Relaxed structures from a DFT study of a stack of α-In2Se3-type Ga2Se3 (fourfold side up), α-In2Se3-type Ga2Se3 (fourfold side down) and α-In2Se3-type Ga2Se3 (fourfold side up) (bottom to top) in AcBbA BcCaB CbAaC stacking; sites lettered from the bottom, anions in capitals

They can include metastable forms, forms that only their symmetry keeps from distorting, and reference structures, such as a clean host or a free molecule. Many lattices were held, and may come from another functional.

A free-standing sheet (6 Ga and 9 Se atoms), relaxed in r2SCAN+rVV10:
15
Lattice="3.2704 -1.8882 0 3.2704 1.8882 0 0 0 40" pbc="T T F"
Se 0 0 7.304
Ga 4.361 0 8.537
Se 2.18 0 10.137
Ga 2.18 0 12.461
Se 0 0 13.593
Se 2.18 0 16.882
Ga 4.361 0 18.013
Se 4.361 0 20.337
Ga 0 0 21.936
Se 2.18 0 23.17
Se 4.361 0 26.382
Ga 2.18 0 27.616
Se 0 0 29.214
Ga 0 0 31.538
Se 4.361 0 32.671

A free-standing sheet (6 Ga and 9 Se atoms), relaxed in rev-vdW-DF2:
15
Lattice="3.2977 -1.9039 0 3.2977 1.9039 0 0 0 40" pbc="T T F"
Se 0 0 7.28
Ga 4.397 0 8.534
Se 2.198 0 10.135
Ga 2.198 0 12.488
Se 0 0 13.644
Se 2.198 0 16.858
Ga 4.397 0 18.013
Se 4.397 0 20.368
Ga 0 0 21.967
Se 2.198 0 23.225
Se 4.397 0 26.314
Ga 2.198 0 27.573
Se 0 0 29.17
Ga 0 0 31.525
Se 4.397 0 32.679

A free-standing sheet (6 Ga and 9 Se atoms), relaxed in optB86b-vdW:
15
Lattice="3.2911 -1.9001 0 3.2911 1.9001 0 0 0 40" pbc="T T F"
Se 0 0 7.283
Ga 4.388 0 8.538
Se 2.194 0 10.138
Ga 2.194 0 12.489
Se 0 0 13.646
Se 2.194 0 16.857
Ga 4.388 0 18.013
Se 4.388 0 20.365
Ga 0 0 21.964
Se 2.194 0 23.221
Se 4.388 0 26.314
Ga 2.194 0 27.573
Se 0 0 29.169
Ga 0 0 31.522
Se 4.388 0 32.678

A free-standing sheet (6 Ga and 9 Se atoms), relaxed in LDA:
15
Lattice="3.2352 -1.8678 0 3.2352 1.8678 0 0 0 40" pbc="T T F"
Se 0 0 7.549
Ga 4.314 0 8.785
Se 2.157 0 10.351
Ga 2.157 0 12.669
Se 0 0 13.809
Se 2.157 0 16.908
Ga 4.314 0 18.047
Se 4.314 0 20.366
Ga 0 0 21.931
Se 2.157 0 23.173
Se 4.314 0 26.15
Ga 2.157 0 27.393
Se 0 0 28.955
Ga 0 0 31.275
Se 4.314 0 32.411
